Relaxed point defects in Ag6SiSO8 (I41/amd)

Each is one defect in a periodic cell, named by the atoms that it adds and removes. Nearby atoms may have rearranged, and its site needn't be the most stable one. Unless it was free, the lattice is the bulk crystal's, which may come from another functional.

One interstitial Ti atom (Ag24O32S4Si4Ti, charge +4), loosely relaxed in r2SCAN:
65
Lattice="-6.9337 -6.9337 0 6.9337 -6.9337 0 3.4669 -3.4669 9.0276" pbc="T T T"
O 3.468 -4.894 0.908
Ti 3.469 -8.703 0.976
O -3.449 -5.641 0.986
O -1.288 -8.682 1.231
O 1.48 -8.69 1.189
O 5.469 -8.681 1.177
O 1.306 -1.757 1.229
O 3.484 -10.351 1.926
Ag -0.006 -5.2 1.941
Ag 0.009 -12.139 1.989
O 3.468 -7.058 1.967
Si 0.07 -8.682 2.17
S 3.457 -5.505 2.227
Si -0.057 -1.738 2.162
S 3.49 -11.874 2.261
Ag -3.461 -8.671 2.346
O 2.284 -12.104 3.049
O 6.895 -7.301 3.038
O -2.228 -5.165 3.04
O 2.238 -5.241 2.985
O 4.656 -5.234 3.008
O 0.049 -10.04 3.066
O 0.055 -7.31 3.063
O -0.05 -3.094 3.08
Ag 3.438 -8.561 3.706
Ag 1.76 -14.164 4.359
Ag -1.766 -10.118 4.36
Ag -1.681 -7.274 4.374
Ag 1.691 -3.148 4.385
Ag 1.525 -10.234 4.645
Ag 5.444 -10.208 4.667
Ag 5.474 -7.088 4.69
Ag 1.418 -7.034 4.73
O 3.545 -14.255 5.645
O -3.537 -10.053 5.669
O 3.524 -9.999 5.719
O 3.391 -7.268 5.784
O -1.176 -12.064 5.917
O 1.237 -12.182 5.959
O 5.688 -12.088 6.449
O 1.172 -5.19 6.401
Ag -0.053 -8.709 6.503
Ag 6.984 -8.66 6.522
Si -3.467 -8.678 6.573
Si 3.461 -8.653 6.677
S 0.014 -12.127 6.8
Ag 3.362 -12.181 6.994
Ag 3.581 -5.157 6.989
S 6.912 -12.125 7.219
O 2.117 -15.516 7.522
O -2.124 -8.757 7.534
O -0.034 -13.339 7.645
O 2.092 -8.758 7.589
O 4.842 -8.601 7.575
O 0.03 -10.921 7.654
O -0.03 -6.351 8.214
O 6.961 -11.003 8.256
Ag 4.639 -14.087 8.98
Ag 1.923 -13.886 8.97
Ag -1.926 -10.403 8.974
Ag 1.953 -10.41 8.99
Ag 4.669 -10.234 8.986
Ag 9.225 -10.193 8.977
Ag 2.271 -7.105 8.965
Ag 4.994 -6.949 8.98

One interstitial Ti atom (Ag24O32S4Si4Ti, charge +2), loosely relaxed in r2SCAN:
65
Lattice="-6.9337 -6.9337 0 6.9337 -6.9337 0 3.4669 -3.4669 9.0276" pbc="T T T"
Ti 3.461 -8.663 1.042
O -1.245 -8.693 1.146
O 1.248 -1.724 1.17
O 1.512 -8.687 1.268
O 5.418 -8.635 1.275
O -3.453 -6.105 1.285
O 3.456 -4.282 1.292
O 3.492 -10.642 1.5
O 3.428 -6.68 1.495
Ag -0.005 -5.191 1.921
Ag -0.003 -12.129 1.95
Si 0.054 -8.681 2.154
Si 6.872 -8.649 2.163
S 3.484 -11.949 2.273
Ag -3.466 -8.671 2.311
S 3.451 -5.375 2.275
O -0.002 -10.039 3.05
O -0.002 -7.297 3.02
O 6.941 -7.282 3.049
O 2.27 -11.989 3.093
O 2.246 -5.32 3.112
O 4.67 -5.346 3.088
O -2.24 -5.069 3.102
O -0.023 -3.087 3.052
Ag 3.437 -8.617 3.623
Ag 1.771 -14.151 4.343
Ag -1.713 -7.258 4.345
Ag -1.767 -10.121 4.351
Ag 1.691 -3.157 4.374
Ag 1.516 -10.207 4.657
Ag 5.437 -10.203 4.658
Ag 1.432 -7.079 4.698
Ag 5.434 -7.144 4.652
O 3.518 -14.241 5.638
O -3.523 -10.054 5.65
O 3.521 -10.046 5.772
O 3.431 -7.305 5.755
O 1.207 -12.178 5.945
O -1.204 -12.098 5.937
O 5.719 -12.135 6.315
O 1.196 -5.208 6.306
Si -3.465 -8.676 6.548
Ag -0.039 -8.689 6.474
Ag 6.97 -8.68 6.477
Si 3.467 -8.671 6.674
S -0.002 -12.148 6.802
Ag 3.387 -12.159 7.009
Ag 3.551 -5.191 7.008
S 6.926 -12.136 7.128
O 2.113 -15.544 7.485
O -2.106 -8.732 7.478
O -0.023 -13.366 7.638
O 2.077 -8.724 7.562
O 4.844 -8.612 7.582
O 0.013 -10.952 7.668
O 6.952 -10.978 8.098
O -0.017 -6.353 8.108
Ag 1.965 -13.926 8.939
Ag 4.692 -14.068 8.969
Ag 1.97 -10.374 8.966
Ag -1.953 -10.347 8.955
Ag 4.692 -10.263 8.983
Ag 9.189 -10.219 8.961
Ag 2.247 -7.06 8.965
Ag 4.966 -6.962 8.979
